Relaxed surfaces of C4Ta8Se8Rb (P-3m1)

Miller indices refer to the conventional cell with roughly a = 6.7 Å, c = 11.6 Å. A slab's termination, or an adsorbate's site, needn't be the most stable one. Unless it was free, the lattice is the bulk crystal's, which may come from another functional.

A (0001) slab with O added as an adsorbate (8 C, 1 O, 2 Rb, 16 Se and 16 Ta atoms), relaxed in RPBE with the first 25 atoms held:
43
Lattice="6.7506 0 0 0 11.6925 0 0 0 27.8625" pbc="T T F"
Rb 0 0.005 7.106
Se 3.375 1.956 9.732
Se 1.69 4.877 9.743
Se 5.061 4.877 9.743
Se 0 7.784 9.74
Se 3.375 7.781 9.742
Se 0 1.979 9.753
Se 1.705 10.702 9.754
Se 5.045 10.702 9.754
Ta 1.696 0.985 11.539
Ta 5.055 0.985 11.539
Ta 0 3.916 11.539
Ta 3.375 3.896 11.537
Ta 1.688 6.819 11.539
Ta 5.063 6.819 11.539
Ta 0 9.73 11.537
Ta 3.375 9.721 11.544
C 0 0.002 12.672
C 1.688 2.923 12.681
C 5.063 2.923 12.681
C 3.375 5.844 12.691
C 0 5.852 12.689
C 1.688 8.769 12.681
C 5.063 8.769 12.681
C 3.375 11.687 12.673
Ta 0.002 1.948 13.827
Ta 3.374 1.934 13.828
Ta 5.07 4.831 13.828
Ta 1.682 4.86 13.819
Ta 0.026 7.83 13.829
Ta 3.348 7.824 13.831
Ta 1.688 10.721 13.826
Ta 5.063 10.718 13.823
Se 5.068 6.819 15.55
Se 1.686 0.971 15.621
Se 5.065 0.971 15.62
Se 0.005 3.889 15.631
Se 3.375 3.878 15.618
Se 1.675 6.831 15.609
Se 3.376 9.758 15.627
Se 6.749 9.761 15.627
O 5.052 6.746 17.28
Rb 2.911 5.761 18.517

A (0001) slab with O added as an adsorbate (8 C, 1 O, 2 Rb, 16 Se and 16 Ta atoms), relaxed in RPBE with the first 25 atoms held:
43
Lattice="6.7506 0 0 0 11.6925 0 0 0 27.8625" pbc="T T F"
Rb 0 0.005 7.106
Se 3.375 1.956 9.732
Se 1.69 4.877 9.743
Se 5.061 4.877 9.743
Se 0 7.784 9.74
Se 3.375 7.781 9.742
Se 0 1.979 9.753
Se 1.705 10.702 9.754
Se 5.045 10.702 9.754
Ta 1.696 0.985 11.539
Ta 5.055 0.985 11.539
Ta 0 3.916 11.539
Ta 3.375 3.896 11.537
Ta 1.688 6.819 11.539
Ta 5.063 6.819 11.539
Ta 0 9.73 11.537
Ta 3.375 9.721 11.544
C 0 0.002 12.672
C 1.688 2.923 12.681
C 5.063 2.923 12.681
C 3.375 5.844 12.691
C 0 5.852 12.689
C 1.688 8.769 12.681
C 5.063 8.769 12.681
C 3.375 11.687 12.673
Ta 0 1.915 13.835
Ta 3.375 1.921 13.813
Ta 1.703 4.886 13.827
Ta 5.048 4.886 13.827
Ta 0 7.807 13.826
Ta 3.375 7.808 13.83
Ta 1.692 10.717 13.825
Ta 5.059 10.717 13.825
Se 1.691 0.965 15.625
Se 5.06 0.965 15.625
Se 3.375 3.85 15.583
Se 0 3.921 15.586
Se 1.685 6.836 15.624
Se 5.065 6.836 15.624
Se 0 9.752 15.621
Se 3.375 9.752 15.622
O 0 4.092 17.304
Rb 3.375 5.348 18.399

A (0001) slab (8 C, 2 Rb, 16 Se and 16 Ta atoms), relaxed in RPBE with the first 25 atoms held:
42
Lattice="6.7506 0 0 0 11.6925 0 0 0 27.8625" pbc="T T F"
Rb 0 0.005 7.106
Se 3.375 1.956 9.732
Se 1.69 4.877 9.743
Se 5.061 4.877 9.743
Se 0 7.784 9.74
Se 3.375 7.781 9.742
Se 0 1.979 9.753
Se 1.705 10.702 9.754
Se 5.045 10.702 9.754
Ta 1.696 0.985 11.539
Ta 5.055 0.985 11.539
Ta 0 3.916 11.539
Ta 3.375 3.896 11.537
Ta 1.688 6.819 11.539
Ta 5.063 6.819 11.539
Ta 0 9.73 11.537
Ta 3.375 9.721 11.544
C 0 0.002 12.672
C 1.688 2.923 12.681
C 5.063 2.923 12.681
C 3.375 5.844 12.691
C 0 5.852 12.689
C 1.688 8.769 12.681
C 5.063 8.769 12.681
C 3.375 11.687 12.673
Ta 0.001 1.948 13.825
Ta 3.374 1.928 13.824
Ta 1.679 4.862 13.824
Ta 5.072 4.864 13.824
Ta 3.377 7.808 13.825
Ta 6.749 7.816 13.819
Ta 1.688 10.72 13.824
Ta 5.062 10.72 13.824
Se 1.685 0.969 15.62
Se 5.065 0.968 15.619
Se -0.001 3.89 15.63
Se 3.375 3.868 15.607
Se 1.67 6.836 15.607
Se 5.08 6.836 15.611
Se 0 9.757 15.62
Se 3.375 9.753 15.623
Rb 3.355 5.828 18.264
